Relaxed structures from a DFT study of the gas-phase insertion AlF3 + SiCl2 → Al(SiCl2F)F2

They can include metastable forms and fragments. Learned potentials proposed many of the starting structures.

A free molecule (1 Al, 2 Cl, 3 F and 1 Si atoms, singlet), relaxed in ωB97X-D3(BJ):
7
pbc="F F F"
Al 0.4 -1.195 0.69
F -0.186 -2.618 0.116
F 1.339 -1.19 2.038
F 0.87 2.02 -0.136
Si -0.179 0.861 -0.44
Cl -0.24 0.609 -2.457
Cl -2.004 1.513 0.189

The reactants' complex (1 Al, 2 Cl, 3 F and 1 Si atoms, singlet), relaxed in ωB97X-D3(BJ):
7
pbc="F F F"
Al 0.249 0.722 -0.781
F 0.75 1.998 0.119
F 0.899 -0.804 -0.066
F 0.498 0.672 -2.404
Cl -1.767 0.024 -0.232
Si -0.432 -1.774 0.77
Cl -0.196 -0.839 2.595

The products' complex (1 Al, 2 Cl, 3 F and 1 Si atoms, singlet), relaxed in ωB97X-D3(BJ):
7
pbc="F F F"
Al -0.714 0.891 -0.871
F -2.096 1.617 -0.36
F 0.022 -2.178 0.21
F -0.119 1.251 -2.359
Cl 0.007 -0.359 2.516
Si 0.444 -0.68 0.557
Cl 2.457 -0.541 0.307
